Relaxed structures from a DFT study of an O vacancy holding one H in amorphous In-Ga oxide (In:Ga = 1:1)

They can include metastable forms and reference structures, such as a clean host or a free molecule. Learned potentials proposed many of the starting structures, and made any amorphous part.

A periodic cell (Ga36HIn36O107, charge +1), relaxed in HSE06:
180
Lattice="13.2648 0 0 0 13.2648 0 0 0 13.2648" pbc="T T T"
In 3.908 0.212 0.058
Ga 7.012 3.182 0.392
In 3.353 3.338 0.426
O 1.223 3.71 0.42
O 8.097 4.701 0.351
O 7.721 11.863 0.652
In 12.76 2.488 0.806
Ga 6.973 6.095 0.783
In 7.503 9.635 0.811
O 8.173 1.885 0.95
O 8.02 7.591 0.907
O 11.873 8.346 0.945
O 9.559 9.66 0.965
O 5.385 3.237 1.199
O 2.951 1.435 1.442
O 3.33 5.215 1.37
In 4.222 10.022 1.385
O 4.582 12.046 1.386
O 10.69 2.638 1.541
O 10.491 5.563 1.541
In 0.603 8.498 1.519
O 4.13 8.003 1.575
Ga 10.418 11.242 1.618
In 0.991 12.115 1.565
In 10.024 7.665 1.746
O 1.972 10.15 1.679
O 0.084 0.768 1.862
Ga 6.37 12.142 1.871
O 9.968 12.96 2.247
O 12.307 11.458 2.256
In 1.492 4.861 2.402
O 6.438 5.773 2.542
O 0.719 6.741 2.535
O 12.931 3.748 2.638
Ga 11.031 4.141 2.6
O 6.594 10.417 2.554
O 6.604 0.391 2.828
In 8.53 1.112 2.872
In 4.967 4.197 3.01
In 11.751 0.248 3.076
Ga 2.538 1.684 3.187
O 2.897 3.472 3.263
O 10.424 10.08 3.362
In 4.3 7.583 3.581
O 4.213 9.85 3.635
O 1.677 12.165 3.573
O 9.14 7.503 3.704
O 0.23 9.252 3.693
Ga 7.363 6.663 3.869
Ga 12.149 10.48 3.946
In 2.189 10.138 3.963
O 8.894 2.79 4.158
O 4.222 5.623 4.304
O 6.023 2.913 4.417
O 11.066 4.466 4.39
O 6.21 7.966 4.386
O 3.585 0.898 4.462
O 11.626 1.733 4.507
In 5.586 0.846 4.581
O 1.1 1.663 4.564
In 0.441 7.186 4.554
O 2.473 7.966 4.629
In 6.096 10.137 4.607
O 1.164 5.148 4.738
In 12.957 3.434 4.773
Ga 9.669 9.199 4.801
O 12.415 12.188 4.841
O 8.991 0.346 4.937
Ga 0.774 13.074 4.876
O 7.938 5.349 5.045
In 9.996 6.031 5.227
Ga 10.012 1.841 5.341
Ga 7.573 3.487 5.303
O 11.813 7.087 5.281
O 6.148 12.232 5.267
O 8.189 10.168 5.423
Ga 2.894 5.184 5.475
O 11.422 9.86 5.72
O 2.259 10.124 6.076
In 8.056 12.201 6.129
In 2.646 1.626 6.226
O 9.557 8.007 6.33
Ga 2.57 8.301 6.53
O 1.629 13.074 6.502
O 2.641 3.699 6.567
O 3.319 6.53 6.724
O 5.903 9.449 6.724
O 12.831 3.833 6.903
O 0.819 7.786 6.928
O 4.584 1.549 6.97
H 6.296 4.509 6.968
In 11.626 11.474 6.973
O 10.24 2.339 7.139
In 11.635 8.135 7.06
O 5.375 4.596 7.239
O 9.925 5.216 7.166
In 7.829 8.803 7.217
O 11.992 0.196 7.325
Ga 2.099 11.466 7.265
O 9.691 12.257 7.429
Ga 11.128 3.926 7.688
Ga 1.203 3.774 7.795
In 5.074 6.711 7.757
O 7.148 6.857 7.764
O 3.848 11.674 7.798
Ga 4.873 10.163 8.011
O 6.875 12.248 7.986
Ga 7.92 2.482 8.065
Ga 4.841 3.04 8.071
O 3.685 8.67 8.098
O 0.454 11.349 8.134
Ga 10.395 0.69 8.247
O 1.466 2.005 8.234
In 5.152 0.003 8.282
Ga 8.567 5.754 8.361
Ga 0.813 6.848 8.522
O 11.475 9.755 8.536
O 12.262 6.842 8.567
In 0.149 0.341 8.738
O 8.373 10.057 8.723
O 1.677 5.243 8.829
O 8.673 0.945 8.887
O 6.241 2.17 8.936
O 8.298 4.05 9.127
Ga 8.28 12.101 9.212
O 9.52 6.969 9.364
O 3.72 3.453 9.48
O 11.342 4.152 9.486
Ga 9.946 9.944 9.625
O 4.718 6.15 9.726
O 11.55 1.008 9.774
O 5.063 10.144 9.847
In 13.254 10.073 9.772
O 4.164 0.645 9.909
O 1.438 7.972 9.862
Ga 3.199 5.145 10.04
O 9.972 11.763 10.018
In 3.281 9.031 10.235
O 1.45 0.172 10.263
In 2.427 1.947 10.313
In 11.323 6.127 10.252
O 1.91 10.496 10.631
O 0.67 3.026 10.899
O 7.497 5.896 10.921
O 7.316 11.663 10.88
In 5.501 1.777 10.971
In 11.777 2.757 10.958
Ga 8.063 4.147 11.011
Ga 8.692 7.395 11.018
O 7.015 8.33 11.024
O 12.787 11.734 11.01
O 13.2 5.982 11.225
Ga 5.789 6.871 11.209
O 9.693 9.022 11.185
Ga 6.338 10.073 11.167
O 12.536 8.796 11.266
Ga 1.309 12.048 11.413
In 11.009 12.815 11.518
Ga 0.636 7.617 11.558
O 4.186 7.896 11.614
O 6.76 3.128 11.795
O 2.601 5.136 11.759
O 9.609 3.426 11.91
Ga 0.737 4.505 12.029
O 10.1 6.369 11.958
O 9.108 0.467 12.068
O 3.639 2.036 12.105
Ga 7.554 12.803 12.363
O 5.889 0.384 12.482
O 11.54 1.373 12.594
In 11.116 9.479 12.623
O 12.029 4.099 12.68
O 5.563 6.095 12.888
O 5.794 9.992 12.954
O 2.032 12.451 13.031
Ga 10.217 4.88 13.073
O 1.593 7.759 13.066
O 11.041 11.467 13.118
Ga 9.73 1.871 13.167
In 3.517 6.762 13.248

A periodic cell (Ga36HIn36O107, charge +1), relaxed in r2SCAN:
180
Lattice="13.2648 0 0 0 13.2648 0 0 0 13.2648" pbc="T T T"
Ga 9.755 1.847 0.019
In 3.895 0.247 0.117
O 7.908 4.672 0.105
In 3.308 3.389 0.235
Ga 6.917 3.06 0.343
O 1.216 3.737 0.418
Ga 6.864 6.088 0.662
O 7.747 11.858 0.694
In 12.8 2.458 0.844
In 7.487 9.633 0.804
O 7.962 7.555 0.876
O 11.866 8.304 0.878
O 9.547 9.648 0.975
O 8.168 1.948 1.055
O 5.277 3.217 1.06
O 2.894 1.519 1.432
O 3.32 5.216 1.364
In 4.188 10.036 1.353
O 4.56 12.072 1.439
O 10.431 5.515 1.502
In 0.578 8.5 1.512
O 10.707 2.598 1.613
O 4.111 8.004 1.558
In 0.949 12.146 1.576
In 10.011 7.639 1.653
O 1.944 10.157 1.655
Ga 10.342 11.296 1.663
Ga 6.365 12.134 1.888
O 0.107 0.819 2.014
O 9.945 13.061 2.236
O 12.281 11.515 2.277
In 1.451 4.869 2.39
O 6.361 5.817 2.425
O 0.676 6.741 2.54
Ga 11.022 4.145 2.609
O 6.595 10.415 2.571
O 12.901 3.753 2.658
In 4.79 4.259 2.83
O 6.58 0.375 2.858
In 8.479 1.153 2.983
In 11.7 0.301 3.186
Ga 2.431 1.722 3.18
O 2.779 3.513 3.337
O 10.355 10.266 3.392
Ga 7.376 6.825 3.626
In 4.3 7.604 3.579
O 9.163 7.627 3.61
O 4.184 9.87 3.619
O 1.67 12.182 3.574
O 0.177 9.24 3.652
In 2.152 10.141 3.927
Ga 12.13 10.511 3.934
O 5.896 2.93 4.07
O 4.224 5.631 4.288
O 6.223 8.031 4.319
O 3.494 0.904 4.446
O 10.978 4.455 4.391
O 8.607 2.771 4.496
In 5.504 0.888 4.566
O 1.031 1.684 4.627
O 11.477 1.795 4.637
In 0.414 7.2 4.578
O 2.475 7.933 4.639
In 6.052 10.189 4.624
In 12.904 3.438 4.81
O 1.096 5.169 4.787
O 7.939 5.502 4.764
Ga 9.637 9.231 4.765
O 12.433 12.194 4.883
Ga 0.81 13.081 4.912
O 9.055 0.276 4.957
Ga 7.171 3.843 5.037
In 9.926 6.043 5.23
O 11.768 7.046 5.27
O 6.114 12.293 5.338
Ga 2.858 5.221 5.44
O 8.156 10.166 5.437
Ga 9.866 1.851 5.504
O 11.407 9.829 5.685
O 2.075 10.119 6
In 8.067 12.169 6.159
In 2.698 1.666 6.262
O 9.511 7.993 6.293
Ga 2.592 8.293 6.524
O 2.63 3.747 6.551
O 1.64 13.087 6.56
O 6.333 4.11 6.656
O 3.495 6.506 6.732
O 5.855 9.457 6.708
O 4.734 1.626 6.853
O 0.858 7.667 6.874
In 11.684 11.459 6.935
O 12.745 3.749 6.952
In 11.592 8.1 7.043
O 9.813 5.111 7.162
In 7.764 8.762 7.208
Ga 2.122 11.413 7.243
O 11.995 0.242 7.291
O 9.917 2.282 7.387
O 9.742 12.212 7.459
In 5.315 6.023 7.585
O 3.89 11.726 7.647
Ga 1.18 3.776 7.772
Ga 11.059 3.896 7.751
O 7.205 6.791 7.782
Ga 5.291 3.126 7.925
Ga 4.814 10.163 7.989
O 6.984 12.241 8.018
In 5.232 0.007 8.136
O 3.347 9.005 8.069
O 0.443 11.338 8.126
O 1.499 2.008 8.193
Ga 10.463 0.517 8.35
Ga 8.547 5.683 8.45
O 12.248 6.724 8.485
Ga 0.809 6.797 8.503
O 11.5 9.688 8.514
In 0.235 0.307 8.646
H 5.584 4.546 8.731
O 8.39 9.988 8.74
Ga 8.262 2.323 8.805
O 1.685 5.2 8.841
O 6.461 1.968 8.851
O 8.867 0.706 9.311
Ga 8.301 11.967 9.313
O 3.842 3.353 9.449
O 8.441 4.028 9.405
O 9.527 6.984 9.35
O 11.342 4.111 9.533
O 4.548 6.372 9.646
Ga 9.984 9.834 9.617
O 4.218 0.564 9.8
O 11.648 0.917 9.816
O 1.345 7.976 9.837
In 0.007 10.036 9.775
O 5.039 10.135 9.818
Ga 3.282 5.05 9.979
O 10.03 11.64 10.069
O 1.468 0.123 10.239
In 2.478 1.9 10.216
In 11.321 6.139 10.23
In 3.24 8.975 10.178
O 1.897 10.459 10.69
O 7.423 5.952 10.811
In 5.483 1.704 10.909
O 0.703 2.98 10.883
O 7.315 11.639 10.941
In 11.827 2.69 10.979
Ga 8.642 7.417 10.994
O 6.972 8.367 11.047
Ga 5.696 6.943 11.115
O 12.781 11.641 11.108
O 13.212 5.946 11.185
O 12.432 8.717 11.215
O 9.658 8.994 11.219
Ga 6.261 10.089 11.182
Ga 8.06 4.299 11.354
Ga 1.306 12.03 11.435
Ga 0.582 7.606 11.549
In 11.025 12.8 11.544
O 6.809 2.989 11.726
O 2.669 5.029 11.739
O 4.167 8.017 11.675
O 10.052 6.291 11.924
O 3.624 1.947 12.045
O 9.675 3.387 12.029
Ga 0.768 4.479 11.98
O 9.139 0.457 12.177
Ga 7.564 12.807 12.408
O 5.909 0.403 12.533
In 11.112 9.54 12.616
O 11.591 1.351 12.651
O 12.121 4.082 12.689
O 5.469 6.057 12.756
Ga 10.42 4.85 13.027
O 5.756 10.048 12.982
O 1.542 7.706 13.057
O 2.003 12.49 13.056
In 3.486 6.78 13.225
O 10.999 11.502 13.18

A periodic cell (Ga36HIn36O107, charge +1), relaxed in HSE06:
180
Lattice="13.2648 0 0 0 13.2648 0 0 0 13.2648" pbc="T T T"
In 3.898 0.18 0.011
O 7.942 4.677 0.203
Ga 6.921 3.103 0.394
O 1.205 3.725 0.405
In 3.27 3.224 0.559
Ga 6.907 6.098 0.728
O 7.659 11.916 0.654
In 12.763 2.49 0.816
In 7.493 9.666 0.803
O 7.975 7.588 0.902
O 11.836 8.347 0.939
O 8.152 1.9 1.007
O 9.536 9.672 0.988
O 5.317 3.168 1.225
O 3.314 5.207 1.359
In 4.176 10.006 1.352
O 4.553 12.024 1.374
O 2.862 1.281 1.478
O 10.437 5.535 1.531
In 0.573 8.529 1.501
O 10.696 2.622 1.559
O 4.067 7.99 1.557
In 1 12.168 1.584
In 9.987 7.655 1.711
O 1.949 10.17 1.694
Ga 10.395 11.262 1.66
O 0.057 0.792 1.907
Ga 6.322 12.146 1.893
O 12.297 11.489 2.278
O 9.941 12.97 2.321
In 1.454 4.877 2.386
O 6.415 5.779 2.502
O 0.68 6.754 2.492
Ga 10.997 4.126 2.618
O 6.608 10.421 2.555
O 12.899 3.751 2.651
O 6.54 0.373 2.899
In 8.47 1.08 2.909
In 4.888 4.227 2.961
In 11.737 0.273 3.125
O 2.839 3.419 3.123
Ga 2.476 1.629 3.211
O 10.382 10.164 3.404
In 4.247 7.585 3.562
O 4.196 9.836 3.63
O 1.671 12.19 3.599
O 9.132 7.554 3.679
O 0.202 9.258 3.673
Ga 7.361 6.734 3.773
In 2.168 10.154 3.948
Ga 12.136 10.498 3.948
O 8.862 2.79 4.16
O 4.169 5.624 4.287
O 5.925 2.953 4.365
O 11.033 4.468 4.402
O 6.169 7.972 4.357
O 3.551 0.91 4.493
In 0.409 7.191 4.507
O 1.06 1.667 4.593
O 11.534 1.729 4.582
O 2.43 7.97 4.63
In 6.101 10.104 4.568
In 5.551 0.801 4.677
O 1.14 5.171 4.709
In 12.929 3.415 4.785
Ga 9.655 9.199 4.809
O 7.939 5.42 4.939
O 12.435 12.186 4.877
Ga 0.79 13.089 4.929
O 8.827 0.375 5.011
Ga 7.484 3.639 5.049
In 9.981 6.031 5.268
O 11.804 7.069 5.266
O 6.127 12.117 5.294
Ga 9.907 1.822 5.407
Ga 2.853 5.241 5.489
O 8.132 10.086 5.492
O 11.426 9.842 5.714
O 2.204 10.146 6.056
In 8.031 12.131 6.189
In 2.731 1.651 6.292
O 9.587 7.976 6.326
O 2.554 3.714 6.481
Ga 2.514 8.331 6.528
O 1.667 13.104 6.547
O 3.383 6.583 6.708
O 4.793 1.439 6.8
O 7.349 2.976 6.801
O 12.782 3.782 6.917
O 0.797 7.761 6.943
O 5.859 9.119 6.947
In 11.687 8.129 7.042
In 11.68 11.467 6.952
O 10.1 2.283 7.242
O 9.839 5.123 7.179
O 12.02 0.209 7.313
H 5.021 4.431 7.346
In 7.888 8.693 7.294
Ga 2.131 11.471 7.273
O 9.743 12.23 7.386
Ga 5.565 3.006 7.526
Ga 11.084 3.875 7.706
O 7.15 6.729 7.748
In 5.091 7.034 7.743
O 3.9 11.694 7.735
Ga 1.187 3.781 7.773
O 6.869 12.181 8.038
O 3.554 8.773 8.122
Ga 4.875 10.181 8.056
O 0.468 11.363 8.132
O 1.518 2.022 8.216
Ga 10.431 0.585 8.279
In 5.181 0.029 8.369
Ga 8.513 5.645 8.437
Ga 8.091 2.39 8.468
O 12.25 6.778 8.526
O 11.502 9.733 8.527
Ga 0.808 6.82 8.551
In 0.19 0.356 8.704
O 8.403 10.03 8.732
O 1.72 5.231 8.799
O 6.285 2.029 8.957
O 8.748 0.783 9.056
O 9.479 6.955 9.338
Ga 8.254 12.057 9.304
O 8.349 4.008 9.357
O 11.32 4.118 9.495
O 4.715 6.25 9.648
Ga 9.984 9.926 9.623
O 11.573 0.979 9.783
O 3.864 3.405 9.761
In 13.255 10.074 9.777
O 4.095 0.589 9.946
O 1.361 8.018 9.858
O 5.015 10.183 9.885
Ga 3.286 5.1 10.026
O 9.983 11.735 10.031
In 11.283 6.111 10.206
O 1.352 0.25 10.331
In 2.41 1.99 10.305
In 3.221 9.059 10.259
O 1.898 10.563 10.594
In 5.306 1.981 10.905
O 0.65 3.076 10.859
O 7.458 5.955 10.907
O 7.3 11.67 10.934
In 11.801 2.734 10.961
Ga 8.667 7.422 10.995
O 6.99 8.375 10.987
O 12.748 11.701 11.051
O 13.144 5.994 11.201
Ga 5.747 6.927 11.172
O 9.69 9.014 11.188
Ga 6.296 10.097 11.193
Ga 8.045 4.256 11.297
O 12.499 8.818 11.277
Ga 1.261 12.077 11.422
In 10.991 12.826 11.538
Ga 0.583 7.618 11.558
O 4.16 7.949 11.62
O 2.538 5.295 11.702
O 6.749 3.071 11.802
O 10.081 6.34 11.929
O 9.652 3.44 12.007
Ga 0.764 4.54 11.99
O 9.102 0.486 12.122
O 3.521 1.998 12.181
O 5.842 0.484 12.434
Ga 7.489 12.895 12.378
O 11.551 1.383 12.606
In 11.1 9.523 12.631
O 12.089 4.108 12.687
O 5.503 6.119 12.835
Ga 10.389 4.892 13.044
O 5.767 9.983 12.974
O 2.013 12.41 13.034
O 1.555 7.804 13.051
Ga 9.724 1.889 13.218
In 3.461 6.742 13.209
O 10.998 11.497 13.158
